Relaxed structures: amorphous Hf46Al26La15Zr13 oxide

A learned potential made each cell by melting and quenching, and DFT then relaxed it at 0 K.

A cell of the glass, with its volume free (Al9Hf16La5O63Zr5), relaxed in r2SCAN+rVV10:
98
Lattice="10.7215 0 0 0 10.7215 0 0 0 10.7215" pbc="T T T"
O 4.293 3.667 0.264
Hf 3.136 1.889 0.423
Zr 10.429 10.132 0.379
Hf 5.003 5.657 0.457
Hf 2.473 7.92 0.459
O 1.336 0.869 0.57
O 9.386 1.231 0.585
Al 7.43 8.341 0.684
La 8.57 5.171 0.935
O 6.312 9.712 0.894
O 4.619 0.689 1.08
O 0.261 3.594 1.056
O 1.008 6.942 1.482
O 3.688 6.717 1.747
O 7.833 3.205 1.767
O 3.14 9.38 1.815
Zr 6.424 1.864 2.034
O 6.126 5.33 2.059
O 7.996 7.425 2.096
Al 4.865 9.931 2.122
O 2.8 2.527 2.25
O 0.252 9.72 2.265
La 1.759 4.881 2.381
La 9.846 2.346 2.848
O 5.438 8.453 2.95
Al 1.862 9.837 2.906
O 9.769 4.964 3.015
O 7.793 0.927 3.097
O 5.158 2.806 3.363
La 10.442 7.598 3.548
O 4.858 0.249 3.627
Hf 3.956 7.367 3.798
Hf 5.637 4.696 3.946
O 3.682 5.276 3.853
O 1.265 3.194 4.048
Hf 7.168 7.872 3.984
O 2.078 8.412 3.973
O 8.731 9.174 3.956
O 2.062 0.318 4.146
Zr 3.297 1.973 4.104
O 7.55 3.879 4.534
Al 8.925 4.974 4.57
O 5.687 6.626 4.679
O 1.077 6.025 4.795
O 8.5 6.629 4.781
Hf 8.215 0.074 4.896
O 9.898 1.168 5.005
O 4.115 8.908 5.332
Al 5.192 10.449 5.36
O 6.696 9.371 5.572
O 6.56 1.122 5.694
Hf 1.284 4.191 5.75
O 9.934 4.235 5.766
O 2.94 2.933 5.912
O 5.368 4.106 5.945
Zr 2.284 9.657 5.852
O 0.519 8.437 6.07
O 3.879 0.582 6.256
Hf 6.995 2.986 6.389
Al 1.464 6.865 6.412
O 2.733 5.549 6.598
O 8.873 10.264 6.861
Hf 10.335 1.089 6.996
Al 4.274 4.904 7.068
O 1.515 0.399 7.166
O 7.773 4.833 7.25
O 8.781 2.377 7.354
O 0.665 2.971 7.412
O 2.524 8.096 7.353
Al 7.208 9.529 7.43
O 0.292 6.003 7.483
Hf 2.938 1.95 7.692
O 5.198 6.302 7.745
Hf 9.675 4.472 7.838
O 7.789 7.93 7.852
O 5.453 9.383 8.013
O 4.108 3.629 8.242
O 6.489 2.528 8.268
Hf 4.138 7.902 8.424
La 10.082 8.107 8.35
Hf 7.106 6.192 8.588
O 7.305 10.6 8.932
O 10.129 0.721 9.038
O 4.224 1.319 9.274
O 9.04 5.993 9.265
Zr 8.102 1.685 9.358
O 2.053 2.571 9.516
Al 5.35 3.128 9.504
O 9.341 3.43 9.611
O 6.334 4.677 9.862
O 3.476 6.613 9.931
Hf 5.45 10.529 9.871
O 3.916 9.15 10.03
O 0.962 8.849 10.083
Hf 0.232 2.337 10.259
O 6.457 7.131 10.453
O 6.459 1.833 10.604
O 8.921 8.876 10.615

A cell of the glass, with its volume free (Al10Hf17La6O66Zr4), relaxed in r2SCAN+rVV10:
103
Lattice="10.9352 0 0 0 10.9352 0 0 0 10.9352" pbc="T T T"
La 9.302 6.577 0.057
Zr 2.022 7.389 0.273
O 5.813 4.752 0.408
O 4.753 0.257 0.529
O 9.049 0.929 0.461
Hf 5.324 6.796 0.534
Hf 6.579 0.961 0.57
O 1.642 4.177 0.74
Al 4.278 9.545 0.718
O 1.313 1.026 0.878
Zr 10.462 2.588 0.976
O 2.563 9.296 1.154
O 9.996 4.507 1.313
O 3.523 6.572 1.372
O 0.629 6.549 1.514
La 3.293 2.466 1.571
O 5.521 8.603 1.61
O 5.966 2.452 1.747
O 8.504 7.848 1.916
Al 5.844 4.278 2.19
Al 0.705 4.778 2.197
O 10.542 10.05 2.22
O 7.345 10.882 2.197
Al 9.109 0.216 2.259
O 6.087 6.216 2.388
O 9.205 2.08 2.529
Hf 1.564 10.38 2.545
O 0.69 2.902 2.678
O 4.17 4.19 2.787
O 3.171 0.575 3.054
Hf 6.894 7.965 3.113
La 10.405 7.68 3.208
O 6.849 4.002 3.615
O 1.401 5.42 3.747
O 1.689 8.624 3.699
La 3.674 6.23 3.846
O 9.309 0.338 4.084
La 6.846 1.55 4.079
Hf 10.273 2.374 4.299
O 10.09 4.432 4.256
O 8.226 6.677 4.328
O 5.381 7.912 4.591
O 5.211 10.868 4.633
Al 3.462 0.147 4.805
O 7.718 9.052 4.832
O 1.495 10.884 4.816
Zr 8.181 4.646 4.858
O 8.466 2.703 5.246
O 1.165 2.962 5.289
O 10.26 8.576 5.342
Hf 0.763 4.931 5.661
Hf 1.503 8.871 5.783
Hf 5.949 9.46 5.804
O 4.579 5.035 5.868
O 1.92 6.78 5.94
Hf 9.428 10.503 5.901
O 3.216 1.399 5.981
Al 1.417 1.34 6.078
O 3.469 9.56 6.149
O 7.432 0.174 6.237
O 10.467 1.299 6.162
Hf 8.637 7.508 6.21
O 10.122 6.079 6.305
O 7.626 5.421 6.713
O 5.896 2.267 7
O 0.34 10.005 6.997
O 6.722 7.808 7.094
O 10.288 3.678 7.229
Hf 5.636 5.964 7.17
La 3.83 3.078 7.358
O 1.961 4.788 7.519
O 8.813 9.312 7.465
O 4.115 7.176 7.716
O 1.296 1.692 7.826
Al 2.429 6.534 7.76
Al 10.444 2.073 7.928
O 5.653 9.984 7.903
Hf 6.883 1.003 8.038
O 1.773 8.242 7.994
Hf 9.291 5.114 8.121
Hf 3.752 9.16 8.284
O 8.929 1.194 8.43
O 9.088 7.179 8.397
O 5.364 4.68 8.617
Hf 10.682 8.89 8.658
Hf 7.364 8.732 8.941
O 2.947 10.636 9.21
O 10.725 5.339 9.481
O 10.887 10.732 9.506
O 8.065 4.617 9.588
O 2.462 6.144 9.62
Zr 1.488 4.291 9.676
Hf 1.616 1.002 9.77
O 6.486 2.254 9.814
O 0.019 2.577 9.795
O 2.863 2.68 9.787
O 7.201 10.688 9.788
Al 9.131 0.039 9.904
Al 6.445 4.023 9.852
O 9.036 9.156 10.01
O 6.818 7.271 10.134
O 4.197 8.392 10.248
O 0.34 7.941 10.288

A cell of the glass, with its volume free (Al9Hf16La5O63Zr5), relaxed in r2SCAN+rVV10:
98
Lattice="10.6471 0 0 0 10.6471 0 0 0 10.6471" pbc="T T T"
Al 9.777 4.628 0.057
O 3.2 5.585 0.102
Al 7.313 6.405 0.349
O 1.248 10.306 0.409
O 4.19 3.064 0.472
O 0.765 5.017 0.652
O 3.633 0.47 0.909
O 1.453 2.464 0.945
O 8.743 5.699 0.961
O 7.201 2.473 1.107
Zr 10.118 9.328 1.066
O 9.632 0.86 1.236
Hf 4.451 6.995 1.225
O 6.572 7.688 1.257
Hf 5.332 1.485 1.361
O 2.612 7.951 1.35
Al 10.441 2.373 1.481
O 6.244 10.345 1.52
Hf 2.587 4.138 1.66
O 9.548 3.738 2.136
O 10.517 7.585 2.111
Hf 2.01 0.714 2.202
O 4.246 5.189 2.413
Al 7.976 3.041 2.563
Hf 10.257 5.794 2.687
O 8.631 9.386 2.753
O 0.622 9.936 2.864
O 2.888 2.55 2.973
Zr 6.608 8.941 2.969
O 4.759 7.863 3.073
O 0.322 1.773 3.155
O 1.503 5.037 3.151
O 5.277 1.806 3.354
O 8.266 1.561 3.488
O 3.045 0.053 3.736
La 2.267 8.311 3.655
O 6.953 3.78 3.778
Hf 9.644 0.063 3.956
O 8.69 5.907 3.955
Al 3.695 1.707 4.345
Zr 4.949 4.901 4.292
O 5.933 10.272 4.299
Al 0.304 2.559 4.71
O 0.445 6.626 4.694
Hf 6.75 1.635 4.834
Al 1.612 5.33 5.037
O 3.284 6.104 5.046
O 9.578 3.564 5.096
Al 7.989 4.585 5.112
O 7.394 8.167 5.129
O 4.341 3.317 5.29
O 1.574 3.582 5.29
O 6.364 5.584 5.413
O 10.036 9.215 5.376
Zr 9.276 7.282 5.467
O 8.118 0.219 5.579
O 0.127 1.012 5.592
O 2.998 1.375 5.98
O 2.344 8.777 6.089
Hf 6.197 9.477 6.13
O 7.316 3.034 6.287
O 5.747 0.851 6.53
O 8.683 5.514 6.578
Hf 1.742 10.633 6.789
Hf 3.227 7.102 6.923
O 5.02 8.034 6.924
Zr 2.844 3.342 6.95
O 1.751 5.407 6.995
Hf 9.19 10.053 7.154
La 9.718 3.332 7.473
O 9.464 7.947 7.466
La 6.626 6.204 7.608
O 1.333 2.187 7.691
O 7.31 9.479 7.782
O 4.323 5.526 7.872
Hf 6.371 2.139 7.957
O 0.213 10.407 8.058
O 8.434 1.456 8.289
O 4.392 2.617 8.26
O 2.813 10.186 8.565
O 2.248 7.373 8.683
O 6.563 4.009 8.77
O 2.492 3.94 9.048
O 10.131 5.48 9.109
Al 9.603 7.279 9.07
Hf 1.595 5.633 9.401
O 7.887 7.162 9.52
Hf 4.629 4.356 9.574
La 2.505 1.561 9.687
O 6.275 1.1 9.812
La 6.314 9.308 9.928
O 0.188 8.014 10.112
Hf 2.355 8.838 10.116
O 4.332 8.24 10.204
O 9.666 2.932 10.278
O 8.616 9.901 10.309
Hf 8.322 1.281 10.37
O 5.768 5.688 10.64

A cell of the glass, with its volume free (Al9Hf17La5O65Zr5), relaxed in r2SCAN+rVV10:
101
Lattice="10.7689 0 0 0 10.7689 0 0 0 10.7689" pbc="T T T"
O 4.282 2.973 0.206
Hf 5.879 7.187 0.434
O 4.058 5.806 0.477
Hf 10.108 6.543 0.672
O 4.656 0.08 0.799
Hf 2.568 7.098 1.078
O 4.201 8.339 1.055
Hf 3.424 1.601 1.341
Al 1.28 3.515 1.317
O 1.442 1.696 1.42
La 7.818 3.731 1.384
O 9.012 1.623 1.743
O 6.791 8.633 1.662
Hf 8.146 10.306 1.653
O 0.149 4.715 1.832
O 0.729 7.448 1.82
O 9.171 8.365 1.835
O 8.805 5.778 2.112
O 6.38 6.086 2.073
O 2.68 3.613 2.45
O 6.039 3.126 2.682
O 1.633 9.891 2.702
O 6.723 0.331 2.873
O 3.096 6.843 3.035
La 4.931 9.529 2.96
Hf 0.022 8.811 3.119
Hf 7.752 7.23 3.157
O 9.476 10.405 3.213
O 3.748 0.991 3.281
La 4.66 5.102 3.267
Al 10.224 5.17 3.412
O 9.127 3.718 3.697
Hf 9.638 1.613 3.768
O 0.867 1.568 3.861
O 9.948 6.933 3.946
Al 2.307 0.114 4.005
Hf 5.807 1.914 4.231
O 5.97 7.812 4.183
Zr 2.042 3.065 4.494
O 0.85 4.721 4.494
O 4.041 3.051 4.687
O 7.856 1.794 4.825
O 3.385 9.575 4.763
O 7.409 5.862 4.863
O 8.249 8.578 5.063
O 0.546 8.836 5.085
O 5.789 0.116 5.445
La 2.793 7.37 5.38
O 4.32 5.643 5.528
Hf 8.166 4.011 5.577
O 9.885 0.457 5.717
O 2.237 0.712 5.734
O 6.175 3.447 5.672
Zr 7.815 10.562 5.887
O 9.615 5.389 5.984
Hf 9.86 7.403 5.986
Hf 6.621 7.497 6.07
O 10.154 3.059 6.215
O 2.199 3.863 6.409
Al 0.471 4.676 6.424
Hf 4.285 3.929 6.591
O 0.895 6.694 6.629
Hf 4.04 10.502 6.601
O 4.806 8.349 6.657
Hf 0.834 10.193 6.655
O 4.286 1.791 7.134
Al 9.898 1.654 7.212
O 8.381 7.052 7.443
O 2.444 9.347 7.436
O 7.27 9.299 7.367
O 8.178 1.099 7.458
O 10.144 8.964 7.474
O 7.788 3.946 7.722
O 5.969 6.216 7.656
O 0.412 0.791 8.046
O 3.103 6.509 8.133
Al 4.621 7.291 8.063
O 0.355 4.973 8.223
Al 7.785 2.375 8.578
O 4.381 3.873 8.627
O 4.717 10.553 8.582
Zr 7.649 5.683 8.786
Zr 1.26 6.912 8.757
Zr 8.639 8.835 8.934
O 9.516 2.496 9.032
Hf 4.561 1.769 9.143
Al 10.432 3.985 9.437
O 5.031 8.092 9.522
O 6.483 2.098 9.634
O 10.185 7.637 9.709
O 7.598 7.415 10.045
O 2.822 0.823 10.089
Al 4.647 4.511 10.23
O 9.162 4.974 10.218
O 2.151 8.441 10.202
Hf 3.785 9.645 10.163
O 6.309 5.147 10.284
La 0.301 0.893 10.382
O 0.847 3.232 10.415
O 8.786 10.25 10.425
O 1.25 5.98 10.581

A cell of the glass, with its volume free (Al10Hf17La6O66Zr4), relaxed in r2SCAN+rVV10:
103
Lattice="11.0082 0 0 0 11.0082 0 0 0 11.0082" pbc="T T T"
Al 8.628 3.014 0.113
O 3.169 8.221 0.269
O 9.654 9.68 0.413
O 9.136 1.295 0.483
O 8.709 6.882 0.627
La 1.995 10.283 0.619
Hf 4.183 4.046 0.669
O 3.007 5.748 0.916
O 0.648 4.041 1.054
O 6.262 7.667 1.113
Hf 10.413 7.922 1.328
Hf 7.15 5.868 1.531
O 7.114 10.315 1.519
O 8.858 3.962 1.713
Al 2.789 7.198 1.91
O 4.187 10.841 1.893
O 5.418 5.061 2.092
O 1.345 8.259 2.093
Hf 5.478 9.32 2.123
O 1.88 0.941 2.249
Al 10.457 4.528 2.157
Zr 9.024 10.901 2.191
O 3.802 3.234 2.568
O 10.418 6.273 2.636
O 0.083 10.284 2.551
O 8.996 8.712 2.67
O 4.169 7.854 2.811
Zr 3.546 1.41 3.21
O 10.117 1.565 3.264
O 7.695 6.045 3.468
O 2.346 6.063 3.469
Al 0.686 0.802 3.599
Al 0.992 9.19 3.742
O 10.975 4.12 3.833
Hf 4.163 5.063 3.755
O 8.156 0.01 4.072
Hf 8.954 7.536 4.236
O 5.595 9.503 4.155
Al 9.841 2.866 4.395
Hf 0.58 5.958 4.52
O 0.037 7.932 4.489
O 2.017 1.68 4.571
Al 4.193 8.313 4.591
O 2.568 9.014 4.565
O 5.106 1.442 4.81
O 5.81 4.178 4.755
Al 7.398 4.932 4.845
O 4.658 6.596 5.016
O 0.577 10.546 4.962
O 8.472 3.612 5.144
Hf 6.526 0.077 5.169
O 3.311 3.891 5.182
O 9.72 6.152 5.561
O 8.393 8.676 5.737
O 10.751 2.319 5.804
O 7.209 6.22 6.049
Hf 1.647 3.042 6.139
Hf 4.853 3.069 6.22
O 1.365 5.223 6.242
La 9.721 10.702 6.338
O 4.315 8.546 6.422
O 7.82 1.149 6.553
Hf 5.44 6.699 6.918
La 1.881 9.175 6.878
O 5.921 10.644 7.021
O 3.176 2.234 7.155
Zr 8.74 7.179 7.241
O 10.577 8.561 7.348
O 5.156 4.765 7.441
La 9.459 3.286 7.573
O 6.74 8.016 7.933
O 5.675 2.348 7.985
O 0.807 3.494 8.022
Al 1.076 5.433 8.02
O 10.254 1.106 8.159
O 10.357 5.786 8.201
Hf 4.994 9.329 8.221
Hf 7.096 0.812 8.426
O 1.626 7.234 8.43
O 7.879 5.327 8.47
O 3.228 10.248 8.499
O 4.403 7.397 8.655
O 8.474 10.494 8.962
Al 0.011 8.006 9.07
Zr 6.237 4.101 9.221
O 9.125 7.709 9.209
La 3.832 1.415 9.275
O 7.828 2.489 9.408
O 1.993 5.001 9.509
O 0.523 9.637 9.647
O 5.78 10.663 9.601
Hf 10.228 0.202 9.926
Hf 9.251 5.749 9.993
Hf 3.136 6.63 10.001
O 9.935 3.79 10.079
O 4.821 5.306 10.145
Hf 1.005 3.315 10.317
O 0.901 1.237 10.399
La 7.555 8.921 10.495
O 0.053 7.006 10.643
O 5.442 2.833 10.652
O 2.887 2.781 10.836
O 7.508 4.663 10.864

A cell of the glass, with its volume free (Al9Hf16La5O63Zr5), relaxed in r2SCAN+rVV10:
98
Lattice="10.7602 0 0 0 10.7602 0 0 0 10.7602" pbc="T T T"
O 1.333 8.601 0.148
La 2.098 0.198 0.207
O 5.925 6.235 0.186
O 6.803 3.624 0.356
O 1.095 5.29 0.38
O 9.835 3.459 0.641
O 1.554 2.513 0.712
O 4.312 9.576 0.743
Al 5.458 4.65 0.912
O 8.476 1.102 1
Hf 1.979 6.914 0.954
La 6.759 8.144 1.093
O 0.074 0.081 1.356
Hf 8.285 4.528 1.449
O 4.04 3.875 1.544
O 8.97 8.947 1.578
O 5.864 1.094 1.829
Hf 10.23 1.975 1.889
O 3.592 6.882 2.045
Al 4.57 10.747 2.027
O 3.138 0.958 2.42
Hf 2.558 3.075 2.421
O 6.507 5.025 2.398
O 0.699 7.528 2.678
O 8.568 2.98 2.793
O 9.166 5.763 2.796
Hf 10.524 9.378 2.764
Hf 7.477 1.251 2.928
O 1.912 5.032 3.226
O 9.486 0.586 3.386
O 0.654 2.631 3.373
O 6.339 7.596 3.361
Al 3.247 6.223 3.605
O 4.645 9.972 3.632
Zr 0.055 5.802 3.779
Al 6.201 5.908 3.856
O 1.513 10.026 3.947
O 7.319 10.119 3.869
O 4.58 5.349 4.27
Al 5.997 9.024 4.321
O 3 2.555 4.387
Hf 3.157 0.385 4.556
O 9.953 9.123 4.704
O 2.834 7.418 4.816
O 7.331 1.728 4.973
Hf 8.904 10.752 5.233
Hf 1.132 2.801 5.335
O 10.514 4.356 5.371
O 6.941 5.553 5.447
O 0.205 6.874 5.501
Zr 1.177 8.714 5.538
O 4.647 1.129 5.841
O 5.53 8.228 5.838
O 10.022 1.539 6.113
La 4.511 3.794 6.054
O 2.172 4.369 6.146
O 1.938 1.133 6.208
O 3.168 9.639 6.163
Al 3.773 7.831 6.28
La 8.391 3.638 6.404
Al 6.297 1.094 6.505
O 7.41 10.448 6.52
Al 6.431 6.79 6.659
Zr 0.869 5.644 7.075
O 4.597 6.371 7.108
O 0.377 9.635 7.179
O 2.104 7.497 7.258
O 7.774 7.871 7.264
O 6.583 2.629 7.362
Hf 3.448 0.647 7.686
O 9.679 5.109 7.804
O 3.691 2.672 7.862
O 5.501 0.204 8.078
Zr 10.586 0.971 8.117
O 6.831 5.779 8.216
Zr 7.119 9.546 8.389
O 1.494 4.405 8.693
Hf 8.666 6.687 8.733
O 8.606 0.3 8.782
O 1.735 1.391 8.839
O 10.015 2.717 8.783
O 0.045 6.936 8.792
Hf 1.14 8.595 8.823
O 2.982 9.725 8.944
O 5.553 8.267 9.136
Hf 4.997 6.164 9.157
O 0.091 10.269 9.59
Hf 2.873 3.129 9.653
O 8.506 8.422 9.713
O 4.44 4.396 9.829
Hf 10.518 4.472 9.815
Al 4.093 8.795 9.947
La 6.347 1.689 10.016
O 3.308 7.185 9.975
O 3.983 1.495 10.174
O 8.862 5.62 10.458
O 6.962 10.146 10.493
Hf 9.099 10.225 10.712
